Relaxed structures from a DFT study of interstitial H in amorphous In-Zn oxide (In:Zn = 1:1)

They can include metastable forms and reference structures, such as a clean host or a free molecule. Learned potentials proposed many of the starting structures, and made any amorphous part.

A periodic cell (HIn36O90Zn36, charge +1), relaxed in HSE06:
163
Lattice="12.7562 0 0 0 12.7562 0 0 0 12.7562" pbc="T T T"
O 0.424 7.134 0.171
In 9.038 0.838 0.335
In 8.393 5.97 0.307
In 4.712 7.689 0.263
O 10.906 12.322 0.308
O 2.189 3.846 0.546
O 6.868 1.59 0.621
O 3.927 11.143 0.676
O 3.499 1.067 0.835
O 6.92 7.379 0.823
In 5.468 12.703 0.918
Zn 4.106 4.456 1.037
In 10.857 4.15 1.073
O 10.408 6.214 1.121
In 11.105 10.347 1.112
In 2.046 12.245 1.105
O 10.4 2.148 1.218
O 3.58 6.224 1.219
O 0.59 10.488 1.204
O 6.657 10.902 1.225
O 9.203 9.494 1.261
Zn 11.792 0.778 1.569
O 7.655 4.691 1.749
O 0.828 1.308 1.912
Zn 6.755 3.028 1.919
O 8.704 0.239 2.235
Zn 5.03 10.235 2.22
In 0.046 6.785 2.31
O 4.896 8.316 2.271
O 4.859 3.371 2.42
O 12.627 4.663 2.379
O 11.746 8.555 2.41
In 1.518 3.405 2.466
In 8.269 11.037 2.623
Zn 3.898 1.708 2.688
O 1.719 7.928 2.902
In 6.751 7.407 2.983
O 5.054 0.237 3.059
In 0.896 9.78 3.145
In 3.508 6.99 3.198
O 10.36 10.671 3.208
O 10.239 3.757 3.3
In 9.815 8.589 3.31
O 1.97 11.714 3.293
In 9.68 1.675 3.415
Zn 8.604 4.839 3.414
O 8.744 6.799 3.445
O 7.665 9.238 3.526
O 11.466 0.443 3.586
O 7.552 2.34 3.617
O 2.426 2.07 3.914
O 2.518 4.879 3.937
O 5.315 6.058 3.913
Zn 6.662 0.59 4.03
In 0.749 0.732 4.055
Zn 4.549 4.26 4.115
O 4.864 10.356 4.113
Zn 3.74 11.829 4.355
In 11.777 4.485 4.462
O 12.631 6.399 4.527
O 7.663 11.794 4.557
Zn 11.251 11.47 4.708
O 12.688 9.722 4.948
O 0.11 2.738 5.034
In 6.59 9.941 5.228
O 8.319 4.844 5.366
Zn 1.725 6.339 5.418
Zn 8.77 6.799 5.486
O 3.321 7.456 5.518
O 10.074 8.324 5.493
O 9.476 1.603 5.587
In 7.692 2.909 5.622
O 6.852 7.767 5.615
Zn 11.976 7.945 5.619
In 2.213 3.332 5.715
O 4.357 3.281 5.762
Zn 5.147 6.671 5.775
O 0.46 12.405 5.874
O 6.69 1.091 6.076
O 3.61 12.691 6.121
Zn 4.771 1.494 6.304
Zn 11.255 2.262 6.258
Zn 1.009 10.468 6.304
In 8.515 12.488 6.398
O 11.003 4.257 6.452
O 10.445 11.487 6.488
O 1.576 5.001 6.817
O 5.27 9.987 6.918
O 8.006 10.451 6.864
Zn 1.892 0.349 6.991
Zn 3.729 8.721 7.019
Zn 9.754 9.604 6.992
O 12.565 7.135 7.295
O 2.609 10.326 7.315
Zn 12.376 5.219 7.428
Zn 7.224 7.1 7.406
Zn 9.271 4.496 7.473
O 2.013 2.23 7.552
O 7.359 3.404 7.614
O 5.521 6.227 7.617
O 9.025 6.401 7.656
O 11.439 1.351 7.924
O 12.702 10.106 8.011
In 4.335 11.598 7.959
In 11.849 12.01 7.977
Zn 6.769 9.91 8.198
O 4.887 0.99 8.309
Zn 6.76 1.652 8.377
O 8.26 0.37 8.516
In 5.917 4.504 8.619
Zn 1.983 4.76 8.71
O 1 12.699 8.762
Zn 3.535 2.195 8.938
In 12.112 8.223 8.935
O 10.181 9.025 8.928
O 0.059 4.114 9.036
O 3.887 4.115 9.05
O 3.99 8.232 8.952
O 7.362 8.3 8.98
Zn 1.669 10.296 9.044
In 0.415 2.039 9.104
O 9.659 3.523 9.251
O 5.873 11.077 9.399
In 9.953 1.35 9.515
In 9.091 7.209 9.61
O 7.168 5.723 9.935
In 5.75 7.475 9.888
O 3.201 11.282 9.883
O 10.919 12.046 9.903
O 6.5 2.936 10.139
O 11.14 6.559 10.146
O 0.985 8.764 10.181
In 7.482 12.002 10.29
O 2.281 1.926 10.442
In 2.728 7.592 10.404
Zn 8.131 4.037 10.483
In 11.221 4.243 10.487
O 1.975 5.653 10.537
Zn 10.299 10.282 10.528
Zn 2.073 12.725 10.471
O 11.688 1.905 10.666
Zn 3.728 4.819 10.868
O 8.527 0.962 11.124
O 4.525 6.531 11.23
O 8.54 10.575 11.247
Zn 11.996 0.044 11.449
In 4.547 10.677 11.36
Zn 6.525 1.639 11.494
H 5.367 3.452 11.522
O 5.791 8.995 11.614
O 5.77 12.552 11.565
O 8.982 7.56 11.687
O 9.337 4.429 11.934
O 4.551 3.544 12.049
O 11.53 9.344 11.961
O 1.043 12.288 11.995
O 3.011 8.874 12.059
O 12.151 4.547 12.247
In 11.121 7.215 12.183
Zn 2.795 2.28 12.268
Zn 1.145 5.291 12.341
In 0.942 9.163 12.352
In 7.707 9.217 12.605

A periodic cell (HIn36O90Zn36, charge +1), relaxed in r2SCAN:
163
Lattice="12.7562 0 0 0 12.7562 0 0 0 12.7562" pbc="T T T"
O 0.447 7.153 0.222
In 4.713 7.632 0.257
O 10.865 12.355 0.347
In 8.957 0.837 0.38
O 2.113 3.858 0.582
O 6.867 1.629 0.691
O 6.902 7.399 0.745
O 3.913 11.136 0.708
O 3.458 1.081 0.9
Zn 4.081 4.433 0.93
O 10.174 6.144 1.002
In 5.445 12.73 0.951
In 10.853 4.175 1.12
In 11.122 10.366 1.12
In 2.025 12.27 1.124
O 0.601 10.508 1.239
O 6.659 10.929 1.227
O 10.363 2.158 1.27
O 3.608 6.195 1.308
O 9.201 9.538 1.302
Zn 11.775 0.798 1.593
O 7.609 4.774 1.675
Zn 6.715 3.113 1.94
O 0.805 1.327 1.968
Zn 5.035 10.242 2.226
O 8.623 0.28 2.323
O 4.945 8.328 2.262
O 12.642 4.712 2.41
In 0.191 6.819 2.352
O 11.752 8.517 2.408
In 1.526 3.395 2.499
O 4.825 3.413 2.471
Zn 3.913 1.729 2.723
In 8.28 11.042 2.66
In 6.81 7.39 2.874
O 1.799 8.022 2.917
O 5.083 0.261 3.11
In 3.563 7.06 3.242
In 0.897 9.837 3.194
O 10.398 10.686 3.24
O 10.248 3.816 3.322
In 9.84 8.597 3.33
O 1.988 11.746 3.334
In 9.695 1.724 3.439
Zn 8.604 4.861 3.352
O 8.761 6.795 3.492
O 11.453 0.467 3.624
O 7.59 2.483 3.647
O 7.669 9.229 3.553
Zn 6.755 0.659 3.971
O 2.469 2.077 3.993
O 2.518 4.887 4.048
O 5.373 6.111 3.983
In 0.759 0.729 4.093
Zn 4.509 4.354 4.095
O 4.872 10.331 4.129
Zn 3.773 11.829 4.348
In 11.808 4.558 4.454
O 12.72 6.46 4.578
O 7.667 11.815 4.599
Zn 11.24 11.508 4.752
O 0.113 2.751 5.013
O 12.675 9.736 4.99
In 6.614 9.983 5.276
O 8.476 4.878 5.449
Zn 1.771 6.383 5.513
Zn 8.754 6.868 5.499
O 10.082 8.35 5.542
O 9.507 1.65 5.636
O 3.334 7.543 5.559
In 7.766 2.951 5.699
In 2.137 3.349 5.75
O 6.938 7.839 5.73
Zn 11.987 7.972 5.672
Zn 5.2 6.961 5.751
O 4.41 3.349 5.85
O 0.434 12.393 5.908
O 6.696 1.153 6.02
O 3.601 12.681 6.108
Zn 4.802 1.408 6.27
Zn 11.31 2.276 6.262
Zn 1.017 10.447 6.344
O 11.18 4.297 6.455
O 10.423 11.515 6.518
In 8.487 12.536 6.461
O 1.724 5.043 6.935
O 8.004 10.495 6.947
Zn 1.895 0.313 7.007
Zn 9.751 9.635 7.042
O 5.291 10 6.984
Zn 3.747 8.741 7.137
Zn 9.495 4.647 7.334
O 12.608 7.177 7.338
O 2.612 10.34 7.361
O 2.011 2.198 7.54
In 5.185 4.325 7.537
Zn 12.511 5.276 7.477
Zn 7.256 7.045 7.478
O 7.104 3.533 7.637
O 5.485 6.306 7.621
O 9.045 6.437 7.77
O 11.428 1.368 7.93
O 12.707 10.105 8.039
In 4.334 11.609 8.014
In 11.843 12.011 8.004
O 4.85 1.013 8.29
Zn 6.79 9.957 8.307
O 8.174 0.509 8.537
Zn 6.658 1.782 8.56
O 1 12.695 8.782
Zn 1.973 4.773 8.918
Zn 3.466 2.113 9.011
O 0.04 4.093 9.026
In 12.124 8.238 9.016
O 4.028 8.258 9.041
O 7.348 8.293 8.999
O 10.189 9.092 8.975
In 0.403 2.027 9.119
O 9.62 3.611 9.112
O 3.822 4.058 9.053
Zn 1.671 10.287 9.095
In 9.922 1.395 9.515
O 5.877 11.136 9.482
Zn 7.846 4.204 9.707
In 9.118 7.303 9.709
O 3.18 11.301 9.921
O 10.896 12.097 9.926
In 5.789 7.443 9.979
O 6.358 3.029 10.123
O 11.134 6.563 10.197
O 1.03 8.779 10.217
In 2.755 7.478 10.438
In 7.382 12.244 10.419
O 2.222 1.912 10.481
In 11.216 4.264 10.459
O 1.771 5.729 10.545
O 7.444 5.914 10.515
Zn 2.03 12.713 10.526
Zn 10.242 10.351 10.579
O 11.65 1.97 10.68
Zn 4.838 4.462 10.702
O 8.561 1.139 11.158
O 4.572 6.336 11.225
O 8.494 10.75 11.301
In 4.542 10.68 11.386
Zn 11.938 0.093 11.481
O 5.788 8.99 11.617
O 5.633 12.732 11.589
Zn 6.054 2.034 11.731
H 8.88 3.329 11.84
O 9.073 7.756 11.754
O 9.364 4.163 11.937
O 11.554 9.393 11.969
O 0.971 12.289 12.026
O 3.057 8.813 12.081
O 4.605 3.321 12.2
Zn 2.849 2.355 12.272
O 12.094 4.633 12.258
Zn 1.155 5.262 12.312
In 11.142 7.24 12.273
In 0.977 9.178 12.363
In 7.711 9.29 12.611
In 8.224 5.93 12.743

A periodic cell (HIn36O90Zn36, charge +1), relaxed in HSE06:
163
Lattice="12.7562 0 0 0 12.7562 0 0 0 12.7562" pbc="T T T"
In 8.214 5.961 0.006
O 0.399 7.113 0.234
In 4.699 7.646 0.27
In 8.957 0.813 0.371
O 10.874 12.357 0.359
O 2.109 3.865 0.595
O 6.871 1.619 0.678
O 3.927 11.146 0.682
O 6.902 7.422 0.762
O 3.451 1.075 0.89
Zn 4.075 4.433 0.928
In 5.448 12.738 0.941
O 10.171 6.109 0.958
In 11.132 10.37 1.13
In 2.034 12.262 1.111
O 10.328 2.201 1.218
In 10.911 4.192 1.171
O 0.609 10.478 1.228
O 6.678 10.956 1.237
O 3.644 6.202 1.331
O 9.207 9.568 1.306
Zn 11.757 0.84 1.586
O 7.654 4.742 1.646
Zn 6.719 3.107 1.934
O 0.79 1.358 1.97
Zn 5.06 10.266 2.228
O 8.666 0.274 2.306
O 4.946 8.355 2.259
O 12.653 4.726 2.426
In 0.186 6.829 2.372
O 11.729 8.498 2.406
In 1.528 3.405 2.505
O 4.828 3.413 2.466
Zn 3.911 1.73 2.708
In 8.3 11.051 2.664
In 6.809 7.429 2.88
O 1.796 8.023 2.904
O 5.084 0.264 3.086
In 3.573 7.095 3.234
In 0.911 9.841 3.186
O 10.424 10.687 3.246
O 10.27 3.817 3.322
Zn 8.617 4.879 3.341
O 1.987 11.75 3.301
In 9.686 1.735 3.427
In 9.842 8.614 3.35
O 8.751 6.818 3.476
O 11.447 0.502 3.615
O 7.6 2.461 3.626
O 7.679 9.247 3.556
O 5.373 6.129 3.949
Zn 6.747 0.638 3.972
O 2.46 2.082 3.98
O 2.51 4.873 4.05
In 0.754 0.745 4.067
Zn 4.497 4.366 4.083
O 4.896 10.361 4.132
Zn 3.771 11.839 4.35
In 11.812 4.55 4.479
O 12.719 6.442 4.582
O 7.695 11.81 4.592
Zn 11.245 11.541 4.756
O 0.117 2.762 5.023
O 12.72 9.706 4.979
In 6.622 9.994 5.277
O 8.456 4.869 5.421
Zn 1.796 6.359 5.498
Zn 8.738 6.868 5.498
O 3.34 7.55 5.534
O 10.089 8.346 5.537
O 9.498 1.646 5.618
In 7.759 2.935 5.661
In 2.141 3.344 5.748
Zn 5.211 6.952 5.718
O 6.942 7.857 5.737
Zn 11.996 7.961 5.675
O 4.398 3.351 5.848
O 0.445 12.389 5.86
O 6.695 1.128 5.983
O 3.602 12.679 6.121
Zn 4.812 1.409 6.288
Zn 11.289 2.281 6.272
Zn 1.01 10.451 6.356
O 11.141 4.298 6.458
O 10.429 11.524 6.526
In 8.486 12.541 6.457
O 1.705 5.032 6.924
O 8.004 10.511 6.943
Zn 1.878 0.316 6.991
Zn 9.745 9.637 7.032
O 5.288 10.015 6.98
Zn 3.757 8.738 7.146
Zn 9.431 4.636 7.354
O 12.576 7.167 7.357
O 2.616 10.334 7.373
O 2.006 2.195 7.53
In 5.213 4.309 7.528
Zn 12.497 5.26 7.47
Zn 7.215 7.039 7.497
O 7.093 3.49 7.561
O 5.458 6.282 7.556
O 9.01 6.441 7.77
O 11.43 1.35 7.928
O 12.705 10.105 8.05
In 4.333 11.611 8.012
In 11.834 11.999 8.026
O 4.864 1.013 8.296
Zn 6.784 9.958 8.294
O 8.183 0.51 8.534
Zn 6.685 1.814 8.564
O 0.99 12.696 8.771
Zn 1.985 4.764 8.907
Zn 3.466 2.117 8.996
O 0.049 4.081 9.026
O 3.846 4.056 9.034
In 12.119 8.23 9.021
O 7.329 8.298 9.005
O 10.193 9.076 8.98
In 0.402 2.019 9.109
O 9.635 3.599 9.111
O 4.039 8.224 9.053
Zn 1.681 10.259 9.1
In 9.925 1.389 9.51
O 5.878 11.146 9.476
In 9.1 7.303 9.708
O 3.184 11.297 9.929
O 10.897 12.082 9.93
Zn 7.962 4.165 10.02
In 5.801 7.482 10.039
O 6.392 3.046 10.129
O 11.108 6.552 10.22
O 1.022 8.754 10.222
In 11.224 4.245 10.439
In 2.763 7.465 10.447
In 7.387 12.238 10.407
O 2.222 1.907 10.465
O 1.792 5.718 10.543
Zn 2.018 12.709 10.518
O 7.432 5.971 10.55
Zn 10.225 10.342 10.577
O 11.65 1.955 10.653
Zn 4.843 4.476 10.691
O 8.585 1.085 11.154
O 4.583 6.35 11.242
O 8.472 10.736 11.286
In 4.566 10.721 11.377
Zn 11.934 0.091 11.483
O 5.773 9.019 11.649
O 5.648 12.726 11.586
Zn 6.038 2.039 11.727
O 9.194 4.19 11.775
O 9.066 7.781 11.757
O 11.559 9.385 11.99
O 0.977 12.336 12.043
H 8.965 3.327 12.13
O 3.025 8.765 12.102
O 4.59 3.328 12.182
O 12.076 4.532 12.249
Zn 2.833 2.362 12.268
Zn 1.117 5.237 12.289
In 11.109 7.263 12.27
In 0.965 9.115 12.381
In 7.713 9.308 12.627

A periodic cell (HIn36O90Zn36, charge +1), relaxed in r2SCAN:
163
Lattice="12.7562 0 0 0 12.7562 0 0 0 12.7562" pbc="T T T"
O 0.483 7.188 0.145
In 8.953 0.932 0.335
In 8.402 5.997 0.273
In 4.768 7.643 0.266
O 10.874 12.343 0.313
O 6.814 1.645 0.576
O 2.125 3.831 0.575
O 3.92 11.132 0.663
O 3.445 1.059 0.84
O 6.94 7.407 0.838
In 5.415 12.737 0.828
Zn 4.093 4.399 0.946
In 10.844 4.171 1.076
O 10.431 6.259 1.136
In 11.107 10.358 1.084
In 2.019 12.236 1.104
O 3.603 6.181 1.211
O 9.191 9.52 1.238
O 0.59 10.516 1.234
O 6.635 10.959 1.167
O 10.389 2.15 1.256
Zn 11.779 0.767 1.56
O 7.651 4.698 1.703
O 0.812 1.277 1.92
Zn 6.711 3.072 1.89
Zn 5.034 10.248 2.206
O 8.57 0.311 2.266
In 0.031 6.795 2.273
O 4.892 8.324 2.277
O 4.829 3.363 2.409
O 12.613 4.667 2.393
O 11.759 8.592 2.402
In 1.511 3.398 2.5
In 8.264 11.05 2.583
Zn 3.875 1.703 2.672
O 1.719 7.911 2.921
O 5.047 0.238 3.045
In 6.754 7.431 3.026
In 3.508 6.964 3.193
In 0.904 9.773 3.158
O 10.335 10.705 3.188
O 10.216 3.793 3.3
In 9.822 8.608 3.295
O 1.994 11.71 3.332
In 9.7 1.711 3.421
Zn 8.569 4.866 3.363
O 8.765 6.823 3.421
O 7.665 9.287 3.522
O 11.447 0.435 3.596
O 7.508 2.39 3.618
Zn 6.791 0.587 3.727
O 5.315 6.043 3.921
O 2.444 2.026 3.953
O 2.514 4.85 3.961
In 0.737 0.719 4.074
Zn 4.568 4.259 4.09
O 4.862 10.353 4.113
Zn 3.751 11.832 4.345
In 11.763 4.516 4.465
O 12.633 6.428 4.526
O 7.623 11.858 4.574
Zn 11.228 11.456 4.699
O 12.643 9.745 4.948
O 0.105 2.75 5.031
In 6.588 9.956 5.244
O 8.269 4.892 5.273
Zn 1.695 6.369 5.442
Zn 8.842 6.76 5.473
O 3.331 7.414 5.53
O 6.831 7.761 5.537
O 10.07 8.337 5.49
O 9.469 1.63 5.584
In 7.682 2.953 5.613
Zn 11.97 7.957 5.624
O 4.415 3.28 5.744
In 2.229 3.354 5.71
Zn 5.161 6.633 5.793
O 0.506 12.394 5.902
Zn 4.825 1.468 6.016
O 3.725 12.681 6.189
O 6.688 1.169 6.346
Zn 11.252 2.282 6.263
Zn 1.023 10.44 6.278
In 8.519 12.508 6.411
O 11.002 4.275 6.468
O 10.455 11.486 6.48
O 1.611 5.015 6.846
O 8.018 10.449 6.853
Zn 1.954 0.331 6.991
Zn 3.75 8.638 7.028
Zn 9.77 9.605 7.001
O 5.324 9.883 6.982
O 12.589 7.128 7.274
Zn 7.276 7.193 7.327
O 2.625 10.263 7.262
Zn 12.402 5.214 7.441
O 2.082 2.215 7.525
Zn 9.314 4.5 7.538
O 7.511 3.527 7.587
O 9.053 6.416 7.608
O 5.585 6.277 7.662
O 11.474 1.358 7.912
In 11.893 12.005 7.948
O 12.725 10.078 7.992
In 4.33 11.46 7.965
Zn 6.924 1.716 8.333
Zn 6.874 9.985 8.284
O 8.32 0.343 8.527
In 6.021 4.526 8.65
O 4.844 0.818 8.734
Zn 2.033 4.786 8.739
O 1.043 12.693 8.73
Zn 3.513 2.252 8.917
In 12.093 8.211 8.926
O 10.16 9.029 8.921
O 0.108 4.112 9.031
O 3.955 4.122 9.008
O 3.943 8.236 8.974
O 7.387 8.298 8.961
Zn 1.69 10.195 9.014
In 0.452 2.028 9.1
O 9.722 3.509 9.278
In 10.014 1.32 9.536
O 5.886 11.077 9.468
In 9.08 7.152 9.611
H 4.993 0.539 9.669
In 5.747 7.466 9.831
O 3.173 11.214 9.853
O 10.976 12.03 9.89
O 6.604 2.849 9.968
O 7.281 5.706 10.002
O 11.152 6.539 10.114
O 0.998 8.701 10.164
O 2.281 1.877 10.435
In 7.405 12.202 10.398
Zn 8.18 3.915 10.537
In 11.277 4.23 10.497
In 2.73 7.505 10.455
Zn 10.24 10.312 10.494
Zn 2.064 12.682 10.452
O 2.078 5.535 10.589
O 11.765 1.888 10.701
Zn 3.916 4.698 10.896
O 8.612 1.041 11.114
O 4.58 6.484 11.218
O 8.493 10.663 11.224
O 5.566 0.048 11.431
In 4.49 10.599 11.358
Zn 12.005 0.003 11.462
Zn 5.965 2.12 11.624
O 5.804 8.967 11.591
O 9.022 7.592 11.683
O 11.532 9.374 11.924
O 1.04 12.089 11.939
O 9.371 4.399 11.972
O 3.04 8.879 12.046
O 4.541 3.374 12.083
Zn 2.802 2.317 12.25
In 11.18 7.208 12.162
O 12.155 4.66 12.263
In 0.955 9.275 12.291
Zn 1.197 5.303 12.372
In 7.721 9.233 12.551

A periodic cell (HIn36O90Zn36, charge +1), relaxed in HSE06:
163
Lattice="12.7562 0 0 0 12.7562 0 0 0 12.7562" pbc="T T T"
O 0.447 7.136 0.165
In 8.944 0.942 0.346
In 8.393 5.982 0.272
In 4.764 7.648 0.258
O 10.872 12.33 0.33
O 6.817 1.65 0.58
O 2.123 3.83 0.598
O 3.929 11.14 0.646
O 3.448 1.05 0.849
O 6.942 7.405 0.817
In 5.417 12.746 0.829
Zn 4.085 4.394 0.957
In 10.847 4.162 1.066
O 10.408 6.229 1.112
In 11.109 10.347 1.079
In 2.025 12.234 1.102
O 3.641 6.19 1.229
O 9.187 9.531 1.232
O 0.601 10.479 1.206
O 6.648 10.989 1.181
O 10.38 2.154 1.253
Zn 11.768 0.766 1.575
O 7.649 4.707 1.714
O 0.802 1.284 1.937
Zn 6.714 3.077 1.906
Zn 5.061 10.265 2.21
O 8.589 0.307 2.269
In 0.043 6.786 2.297
O 4.908 8.342 2.256
O 4.831 3.367 2.42
O 12.61 4.67 2.39
O 11.75 8.567 2.399
In 1.492 3.393 2.507
In 8.276 11.049 2.583
Zn 3.881 1.705 2.675
O 1.725 7.912 2.912
O 5.058 0.244 3.045
In 6.76 7.442 2.985
In 0.903 9.769 3.142
In 3.531 7.004 3.181
O 10.345 10.692 3.18
O 10.233 3.781 3.3
In 9.822 8.612 3.297
O 1.992 11.699 3.305
In 9.702 1.71 3.423
Zn 8.599 4.876 3.362
O 8.752 6.84 3.407
O 7.662 9.288 3.516
O 11.447 0.439 3.608
O 7.527 2.384 3.625
Zn 6.807 0.579 3.726
O 2.431 2.033 3.943
O 5.324 6.07 3.906
O 2.503 4.85 3.966
In 0.739 0.719 4.062
Zn 4.544 4.283 4.085
O 4.883 10.362 4.117
Zn 3.756 11.83 4.346
In 11.767 4.504 4.466
O 12.637 6.409 4.528
O 7.645 11.853 4.578
Zn 11.229 11.455 4.699
O 12.672 9.734 4.934
O 0.109 2.752 5.024
In 6.6 9.958 5.244
O 8.306 4.883 5.28
Zn 1.733 6.328 5.408
Zn 8.799 6.79 5.461
O 3.346 7.423 5.513
O 10.078 8.34 5.477
O 9.473 1.623 5.581
In 7.708 2.951 5.608
O 6.864 7.774 5.569
Zn 11.976 7.944 5.621
In 2.223 3.344 5.71
O 4.388 3.269 5.727
Zn 5.183 6.654 5.776
O 0.524 12.4 5.88
Zn 4.833 1.468 6.028
O 3.725 12.679 6.197
O 6.702 1.18 6.335
Zn 11.257 2.277 6.271
Zn 1.009 10.454 6.292
In 8.524 12.508 6.414
O 11.015 4.27 6.462
O 10.464 11.493 6.489
O 1.614 5.008 6.841
O 8.019 10.46 6.855
Zn 1.946 0.34 6.994
Zn 3.747 8.646 7.028
Zn 9.768 9.608 6.992
O 5.321 9.899 6.974
O 12.567 7.133 7.292
O 2.622 10.266 7.279
Zn 12.413 5.214 7.436
Zn 7.261 7.18 7.369
O 2.068 2.221 7.527
Zn 9.311 4.521 7.511
O 7.496 3.538 7.57
O 5.572 6.265 7.646
O 9.046 6.432 7.625
O 11.474 1.347 7.919
O 12.722 10.086 8.008
In 4.323 11.457 7.968
In 11.886 12.003 7.973
Zn 6.943 1.728 8.326
Zn 6.863 9.985 8.279
O 8.325 0.348 8.529
In 6.013 4.527 8.634
O 4.827 0.815 8.724
Zn 2.036 4.773 8.739
O 1.033 12.7 8.735
Zn 3.5 2.251 8.925
In 12.095 8.209 8.938
O 10.172 9.025 8.924
O 0.105 4.109 9.036
O 3.963 4.12 9.009
O 3.951 8.216 8.976
O 7.376 8.309 8.985
Zn 1.689 10.191 9.028
In 0.442 2.029 9.107
O 9.721 3.509 9.265
In 10.008 1.321 9.539
O 5.885 11.098 9.459
H 4.997 0.534 9.648
In 9.082 7.17 9.61
In 5.748 7.468 9.844
O 3.173 11.216 9.873
O 10.976 12.03 9.9
O 6.603 2.853 9.961
O 7.254 5.716 9.972
O 11.141 6.544 10.134
O 0.996 8.686 10.176
O 2.268 1.894 10.433
In 2.74 7.506 10.449
In 7.404 12.197 10.405
Zn 8.176 3.942 10.502
In 11.263 4.225 10.485
Zn 10.232 10.314 10.491
Zn 2.058 12.691 10.457
O 2.084 5.548 10.587
O 11.745 1.896 10.682
Zn 3.924 4.705 10.891
O 8.629 1.002 11.126
O 4.586 6.493 11.22
O 8.472 10.64 11.204
O 5.581 0.042 11.439
In 4.495 10.615 11.364
Zn 11.989 0.027 11.479
Zn 5.96 2.127 11.623
O 5.792 8.985 11.604
O 9.004 7.581 11.678
O 11.535 9.343 11.943
O 9.346 4.405 11.96
O 1.039 12.22 11.981
O 4.528 3.376 12.082
O 3.023 8.848 12.056
O 12.145 4.595 12.249
In 11.147 7.202 12.169
Zn 2.794 2.313 12.262
Zn 1.172 5.264 12.348
In 0.946 9.17 12.329
In 7.726 9.225 12.544

A periodic cell (HIn36O90Zn36, charge -1), relaxed in r2SCAN:
163
Lattice="12.7562 0 0 0 12.7562 0 0 0 12.7562" pbc="T T T"
O 0.413 7.135 0.148
In 8.296 6.013 0.206
In 4.739 7.62 0.232
In 8.951 0.874 0.314
O 10.884 12.288 0.292
O 6.832 1.616 0.573
O 2.069 3.786 0.572
O 3.9 11.119 0.699
O 6.829 7.368 0.764
O 3.452 1.06 0.871
In 5.46 12.702 0.946
Zn 4.051 4.318 0.972
In 10.626 4.197 1.129
O 3.574 6.118 1.124
O 10.276 6.316 1.101
In 11.068 10.307 1.104
In 2.014 12.247 1.106
O 10.383 2.129 1.188
O 0.583 10.515 1.178
O 6.612 10.852 1.242
O 9.168 9.432 1.255
Zn 11.746 0.749 1.545
O 8.087 4.466 1.608
O 0.769 1.28 1.929
Zn 6.835 3.051 1.905
O 8.674 0.184 2.207
Zn 4.93 10.17 2.188
In 0 6.803 2.317
O 4.788 8.246 2.3
O 4.935 3.346 2.391
O 12.523 4.712 2.373
O 11.772 8.602 2.405
In 1.387 3.376 2.491
In 8.268 10.963 2.628
Zn 3.86 1.739 2.695
O 1.739 7.961 2.711
H 8.064 6.626 2.943
O 5.017 0.254 3.075
In 3.339 6.788 3.14
In 0.911 9.781 3.117
In 6.538 7.454 3.221
O 10.331 10.594 3.226
O 1.972 11.704 3.312
In 9.655 1.64 3.397
O 10.187 3.669 3.367
Zn 8.714 5.074 3.369
In 9.85 8.438 3.388
O 11.44 0.386 3.593
O 7.519 2.285 3.592
O 7.806 9.15 3.628
O 2.522 4.749 3.8
O 10.242 6.365 3.926
Zn 6.624 0.59 4.046
O 2.398 2.015 3.95
O 5.098 6.009 4.016
In 0.717 0.71 4.074
Zn 4.546 4.166 4.091
O 4.888 10.367 4.087
Zn 3.753 11.845 4.333
In 11.679 4.705 4.413
O 0.123 6.494 4.596
O 7.65 11.805 4.553
Zn 11.209 11.422 4.692
O 12.703 9.766 4.938
O 0.058 2.866 4.999
O 8.097 5.018 5.224
In 6.585 9.993 5.269
In 7.711 3.02 5.533
O 6.486 7.848 5.492
O 9.475 1.654 5.592
Zn 11.998 7.995 5.562
In 2.161 3.412 5.673
Zn 9.519 6.419 5.737
O 3.213 7.559 5.656
O 10.107 8.389 5.654
O 4.328 3.317 5.788
Zn 1.587 6.644 5.9
Zn 4.927 6.627 5.88
O 0.467 12.419 5.916
O 6.695 1.164 6.075
O 3.638 12.717 6.086
Zn 11.253 2.352 6.2
Zn 4.768 1.533 6.28
Zn 1.046 10.477 6.285
In 8.52 12.542 6.396
O 10.913 4.388 6.471
O 10.447 11.517 6.479
O 1.602 5.01 6.93
O 7.999 10.501 6.891
Zn 1.942 0.372 6.973
Zn 7.317 7.08 7.034
Zn 3.772 8.826 7.037
O 5.291 10.081 6.983
Zn 9.742 9.668 7.067
O 12.652 7.141 7.272
O 2.615 10.403 7.321
O 2.015 2.256 7.522
Zn 12.374 5.196 7.478
O 7.457 3.437 7.558
O 5.625 6.225 7.64
O 9.031 6.301 7.626
Zn 9.26 4.363 7.668
O 11.463 1.399 7.868
In 11.901 12.034 7.919
O 12.719 10.089 7.993
In 4.346 11.669 7.998
O 4.891 1.016 8.291
Zn 6.806 1.659 8.325
Zn 6.816 9.98 8.289
O 8.275 0.37 8.493
In 5.998 4.479 8.649
O 7.368 8.233 8.744
O 1.034 12.706 8.736
Zn 2.018 4.734 8.808
Zn 3.543 2.223 8.914
O 3.945 8.235 8.93
In 12.09 8.23 8.934
O 3.939 4.121 9.045
O 10.149 9.035 8.951
Zn 1.684 10.255 9.048
In 0.434 2.043 9.081
O 0.052 4.128 9.075
O 9.685 3.437 9.313
In 9.997 1.285 9.499
O 5.886 11.131 9.461
In 9.031 7.169 9.577
In 5.759 7.43 9.72
O 3.183 11.268 9.889
O 10.969 12.027 9.869
O 6.568 2.824 10.003
O 7.269 5.685 9.975
O 11.121 6.548 10.074
O 1.006 8.716 10.165
O 2.276 1.93 10.409
In 2.746 7.508 10.424
In 7.376 12.219 10.406
Zn 10.227 10.315 10.535
Zn 2.079 12.734 10.455
Zn 8.12 3.856 10.566
In 11.226 4.194 10.55
O 2.057 5.543 10.628
O 11.74 1.89 10.676
Zn 3.908 4.696 10.933
O 8.614 1.03 11.092
O 4.59 6.487 11.147
O 8.473 10.679 11.252
In 4.53 10.663 11.371
Zn 11.991 0.025 11.46
O 5.783 8.983 11.531
Zn 5.898 2.029 11.633
O 8.957 7.617 11.628
O 5.596 12.694 11.574
O 9.354 4.467 11.871
O 11.513 9.335 11.925
O 1.045 12.286 11.969
O 4.513 3.334 12.085
In 11.113 7.168 12.143
O 3.028 8.839 12.056
Zn 2.772 2.278 12.257
O 12.05 4.682 12.326
In 0.941 9.151 12.345
Zn 1.128 5.261 12.387
In 7.671 9.224 12.568
